Relaxed structures from a DFT study of CH adsorbed on Rh(111) precovered with 3.0 CHC per nm²

They can include metastable forms and reference structures, such as a clean host or a free molecule. Learned potentials proposed many of the starting structures, and made any amorphous part.

A slab (C7H4Rh64), relaxed in rev-vdW-DF2 with the first 32 atoms held:
75
Lattice="10.7803 0 0 -5.3901 9.336 0 0 0 22.5" pbc="T T F"
Rh 0 1.556 6
Rh 2.695 1.556 6
Rh 5.39 1.556 6
Rh 8.085 1.556 6
Rh -1.347 3.89 6
Rh 1.347 3.89 6
Rh 4.043 3.89 6
Rh 6.738 3.89 6
Rh -2.695 6.224 6
Rh 0 6.224 6
Rh 2.695 6.224 6
Rh 5.39 6.224 6
Rh -4.043 8.558 6
Rh -1.348 8.558 6
Rh 1.348 8.558 6
Rh 4.043 8.558 6
Rh 1.347 0.778 8.2
Rh 4.043 0.778 8.2
Rh 6.738 0.778 8.2
Rh 9.433 0.778 8.2
Rh 0 3.112 8.2
Rh 2.695 3.112 8.2
Rh 5.39 3.112 8.2
Rh 8.085 3.112 8.2
Rh -1.347 5.446 8.2
Rh 1.347 5.446 8.2
Rh 4.043 5.446 8.2
Rh 6.738 5.446 8.2
Rh -2.695 7.78 8.2
Rh 0 7.78 8.2
Rh 2.695 7.78 8.2
Rh 5.39 7.78 8.2
Rh 10.775 0.005 10.337
Rh 4.04 2.334 10.336
Rh -2.703 4.68 10.34
Rh 1.345 6.995 10.35
Rh 8.089 0.002 10.365
Rh 1.341 2.336 10.374
Rh 6.742 2.331 10.388
Rh 9.417 2.35 10.378
Rh -0.002 4.673 10.37
Rh 2.684 4.657 10.378
Rh 5.378 4.67 10.382
Rh -1.351 7.017 10.385
Rh 4.045 7.002 10.383
Rh 6.722 7.009 10.386
Rh -2.701 9.327 10.377
Rh -0.014 9.321 10.365
Rh 1.303 3.895 12.524
Rh 2.612 1.548 12.555
Rh 5.486 1.493 12.576
Rh 8.101 1.501 12.631
Rh -0.023 1.678 12.58
Rh 6.688 3.828 12.567
Rh -1.352 3.945 12.645
Rh -0.024 6.229 12.613
Rh 2.728 6.174 12.622
Rh 5.389 6.164 12.625
Rh -2.697 6.364 12.588
Rh 1.346 8.543 12.612
Rh 3.99 8.482 12.565
Rh -1.388 8.611 12.625
Rh 4.011 3.89 12.666
Rh -4.081 8.586 12.655
C 10.716 0.017 13.79
C 4.036 2.304 13.779
C 8.056 4.7 13.782
C 1.356 6.971 13.794
C 9.573 0.745 14.109
C 4.049 0.952 14.105
C 6.891 5.384 14.106
H 1.347 6.97 14.897
H 4.037 0.487 15.096
H 9.187 1.01 15.099
H 6.482 5.624 15.092

A slab (C7H4Rh64), relaxed in rev-vdW-DF2 with the first 32 atoms held:
75
Lattice="10.7803 0 0 -5.3901 9.336 0 0 0 22.5" pbc="T T F"
Rh 0 1.556 6
Rh 2.695 1.556 6
Rh 5.39 1.556 6
Rh 8.085 1.556 6
Rh -1.347 3.89 6
Rh 1.347 3.89 6
Rh 4.043 3.89 6
Rh 6.738 3.89 6
Rh -2.695 6.224 6
Rh 0 6.224 6
Rh 2.695 6.224 6
Rh 5.39 6.224 6
Rh -4.043 8.558 6
Rh -1.348 8.558 6
Rh 1.348 8.558 6
Rh 4.043 8.558 6
Rh 1.347 0.778 8.2
Rh 4.043 0.778 8.2
Rh 6.738 0.778 8.2
Rh 9.433 0.778 8.2
Rh 0 3.112 8.2
Rh 2.695 3.112 8.2
Rh 5.39 3.112 8.2
Rh 8.085 3.112 8.2
Rh -1.347 5.446 8.2
Rh 1.347 5.446 8.2
Rh 4.043 5.446 8.2
Rh 6.738 5.446 8.2
Rh -2.695 7.78 8.2
Rh 0 7.78 8.2
Rh 2.695 7.78 8.2
Rh 5.39 7.78 8.2
Rh 4.038 2.335 10.344
Rh 9.429 2.337 10.345
Rh 6.733 6.999 10.345
Rh 1.343 2.321 10.377
Rh 6.741 2.331 10.392
Rh 0.013 4.657 10.376
Rh 2.683 4.656 10.376
Rh 5.392 4.652 10.382
Rh 8.079 4.662 10.376
Rh -1.345 7.01 10.385
Rh 1.343 7.001 10.353
Rh 4.037 7.007 10.378
Rh -2.698 9.32 10.381
Rh -0.013 9.327 10.364
Rh 2.707 9.325 10.366
Rh 5.391 9.325 10.378
Rh 1.335 3.871 12.508
Rh 4.029 8.554 12.541
Rh 0.026 1.506 12.617
Rh 2.61 1.502 12.585
Rh 5.467 1.521 12.587
Rh 8.049 1.523 12.61
Rh -1.324 3.918 12.632
Rh 6.734 3.93 12.596
Rh -2.615 6.194 12.588
Rh -0.021 6.207 12.616
Rh 2.701 6.195 12.621
Rh 5.289 6.175 12.588
Rh -4.059 8.528 12.644
Rh 1.352 8.548 12.626
Rh -1.349 8.592 12.587
Rh 4.004 3.883 12.654
C 4.04 2.341 13.811
C 1.342 6.975 13.813
C 6.728 6.997 13.816
C -1.354 2.473 13.881
C 4.028 0.992 14.121
C 6.716 5.647 14.121
C 9.428 1.149 14.205
H 1.336 6.977 14.916
H 4.011 0.488 15.091
H 9.435 0.577 15.132
H 6.712 5.144 15.092

A slab (C7H4Rh64), relaxed in rev-vdW-DF2 with the first 32 atoms held:
75
Lattice="10.7803 0 0 -5.3901 9.336 0 0 0 22.5" pbc="T T F"
Rh 0 1.556 6
Rh 2.695 1.556 6
Rh 5.39 1.556 6
Rh 8.085 1.556 6
Rh -1.347 3.89 6
Rh 1.347 3.89 6
Rh 4.043 3.89 6
Rh 6.738 3.89 6
Rh -2.695 6.224 6
Rh 0 6.224 6
Rh 2.695 6.224 6
Rh 5.39 6.224 6
Rh -4.043 8.558 6
Rh -1.348 8.558 6
Rh 1.348 8.558 6
Rh 4.043 8.558 6
Rh 1.347 0.778 8.2
Rh 4.043 0.778 8.2
Rh 6.738 0.778 8.2
Rh 9.433 0.778 8.2
Rh 0 3.112 8.2
Rh 2.695 3.112 8.2
Rh 5.39 3.112 8.2
Rh 8.085 3.112 8.2
Rh -1.347 5.446 8.2
Rh 1.347 5.446 8.2
Rh 4.043 5.446 8.2
Rh 6.738 5.446 8.2
Rh -2.695 7.78 8.2
Rh 0 7.78 8.2
Rh 2.695 7.78 8.2
Rh 5.39 7.78 8.2
Rh 5.387 4.671 10.335
Rh -0.002 0.009 10.358
Rh -1.344 2.334 10.359
Rh 1.341 2.335 10.359
Rh 4.039 2.337 10.396
Rh 6.741 2.348 10.372
Rh 0.005 4.657 10.367
Rh 2.687 4.692 10.369
Rh 8.075 4.66 10.373
Rh -4.045 7.006 10.397
Rh -1.349 7.007 10.377
Rh 1.351 7.003 10.354
Rh 4.024 7.002 10.368
Rh -2.682 9.33 10.355
Rh -0.011 9.331 10.375
Rh 2.707 9.334 10.361
Rh 5.407 1.57 12.526
Rh 1.317 3.904 12.513
Rh -2.721 6.201 12.524
Rh 4.028 8.589 12.511
Rh 2.696 1.625 12.585
Rh 8.061 1.576 12.632
Rh -1.371 3.911 12.626
Rh 3.945 3.871 12.578
Rh -0.079 6.164 12.557
Rh 5.359 6.322 12.581
Rh -4.099 8.529 12.589
Rh 1.37 8.67 12.559
Rh 0.013 1.556 12.745
Rh 6.707 3.906 12.669
Rh 2.667 6.245 12.87
Rh -1.281 8.52 12.95
C 2.626 0.045 13.846
C 5.348 4.692 13.792
C 1.197 7.169 13.825
C 9.372 2.379 13.857
C 1.469 0.727 14.191
C 4.199 5.36 14.199
C -0.099 7.383 14.285
H 9.307 2.417 14.958
H 1.104 0.947 15.199
H 3.876 5.552 15.226
H -0.51 7.218 15.286

A slab (C7H4Rh64), relaxed in rev-vdW-DF2 with the first 32 atoms held:
75
Lattice="10.7803 0 0 -5.3901 9.336 0 0 0 22.5" pbc="T T F"
Rh 0 1.556 6
Rh 2.695 1.556 6
Rh 5.39 1.556 6
Rh 8.085 1.556 6
Rh -1.347 3.89 6
Rh 1.347 3.89 6
Rh 4.043 3.89 6
Rh 6.738 3.89 6
Rh -2.695 6.224 6
Rh 0 6.224 6
Rh 2.695 6.224 6
Rh 5.39 6.224 6
Rh -4.043 8.558 6
Rh -1.348 8.558 6
Rh 1.348 8.558 6
Rh 4.043 8.558 6
Rh 1.347 0.778 8.2
Rh 4.043 0.778 8.2
Rh 6.738 0.778 8.2
Rh 9.433 0.778 8.2
Rh 0 3.112 8.2
Rh 2.695 3.112 8.2
Rh 5.39 3.112 8.2
Rh 8.085 3.112 8.2
Rh -1.347 5.446 8.2
Rh 1.347 5.446 8.2
Rh 4.043 5.446 8.2
Rh 6.738 5.446 8.2
Rh -2.695 7.78 8.2
Rh 0 7.78 8.2
Rh 2.695 7.78 8.2
Rh 5.39 7.78 8.2
Rh 1.344 2.341 10.331
Rh 6.732 2.339 10.339
Rh -4.04 7 10.338
Rh 2.688 0.008 10.381
Rh 10.768 0.003 10.372
Rh 4.037 2.335 10.387
Rh 9.419 2.345 10.382
Rh -0.015 4.676 10.365
Rh 2.689 4.669 10.368
Rh 5.392 4.664 10.387
Rh 8.083 4.664 10.412
Rh -1.361 7.016 10.379
Rh 1.34 7.01 10.363
Rh 4.039 7.012 10.368
Rh -0.005 9.327 10.366
Rh 2.694 9.318 10.373
Rh 4.02 3.923 12.525
Rh -1.39 8.579 12.53
Rh -0.065 1.539 12.576
Rh 5.293 1.523 12.586
Rh 8.127 1.501 12.569
Rh -1.319 3.922 12.615
Rh 6.743 3.879 12.643
Rh 1.35 3.965 12.571
Rh 2.675 6.238 12.62
Rh 5.311 6.163 12.591
Rh -0.041 6.257 12.634
Rh 4.092 8.547 12.598
Rh -4.032 8.608 12.565
Rh 2.698 1.556 12.652
Rh -2.671 6.189 12.658
Rh 1.336 8.606 12.71
C 6.713 2.333 13.797
C 1.371 2.353 13.813
C -4.016 6.973 13.802
C 1.325 6.989 13.843
C 0.187 2.997 14.129
C 5.598 7.643 14.125
C 6.725 0.998 14.173
H 1.325 6.933 14.945
H -0.254 3.242 15.099
H 5.175 7.904 15.098
H 6.725 0.575 15.181

A slab (C6H3Rh64), relaxed in rev-vdW-DF2 with the first 32 atoms held:
73
Lattice="10.7803 0 0 -5.3901 9.336 0 0 0 22.5" pbc="T T F"
Rh 0 1.556 6
Rh 2.695 1.556 6
Rh 5.39 1.556 6
Rh 8.085 1.556 6
Rh -1.347 3.89 6
Rh 1.347 3.89 6
Rh 4.043 3.89 6
Rh 6.738 3.89 6
Rh -2.695 6.224 6
Rh 0 6.224 6
Rh 2.695 6.224 6
Rh 5.39 6.224 6
Rh -4.043 8.558 6
Rh -1.348 8.558 6
Rh 1.348 8.558 6
Rh 4.043 8.558 6
Rh 1.347 0.778 8.2
Rh 4.043 0.778 8.2
Rh 6.738 0.778 8.2
Rh 9.433 0.778 8.2
Rh 0 3.112 8.2
Rh 2.695 3.112 8.2
Rh 5.39 3.112 8.2
Rh 8.085 3.112 8.2
Rh -1.347 5.446 8.2
Rh 1.347 5.446 8.2
Rh 4.043 5.446 8.2
Rh 6.738 5.446 8.2
Rh -2.695 7.78 8.2
Rh 0 7.78 8.2
Rh 2.695 7.78 8.2
Rh 5.39 7.78 8.2
Rh 5.383 4.673 10.337
Rh 0.002 0.004 10.357
Rh -1.341 2.333 10.362
Rh 1.347 2.335 10.358
Rh 4.04 2.34 10.389
Rh 6.732 2.344 10.366
Rh -0.002 4.671 10.369
Rh 2.689 4.694 10.375
Rh 8.073 4.67 10.366
Rh -1.35 7.012 10.379
Rh 1.353 7.003 10.354
Rh 4.025 6.999 10.373
Rh 6.733 7.004 10.389
Rh -2.68 9.329 10.357
Rh -0.015 9.33 10.376
Rh 2.695 9.335 10.361
Rh 5.404 1.578 12.518
Rh 8.095 1.587 12.546
Rh -1.367 3.873 12.537
Rh 1.289 3.892 12.524
Rh -2.726 6.198 12.515
Rh 4.025 8.618 12.523
Rh -0.011 1.568 12.634
Rh 2.699 1.635 12.577
Rh 3.95 3.883 12.581
Rh -0.084 6.163 12.558
Rh 5.352 6.312 12.584
Rh -4.105 8.521 12.581
Rh 1.37 8.676 12.557
Rh 6.758 3.876 12.664
Rh 2.655 6.252 12.858
Rh -1.291 8.524 12.958
C 2.604 0.06 13.836
C 5.398 4.663 13.782
C 1.186 7.177 13.818
C 1.424 0.745 14.11
C 4.25 5.329 14.19
C -0.112 7.385 14.283
H 0.997 0.992 15.088
H 3.91 5.531 15.208
H -0.521 7.21 15.283
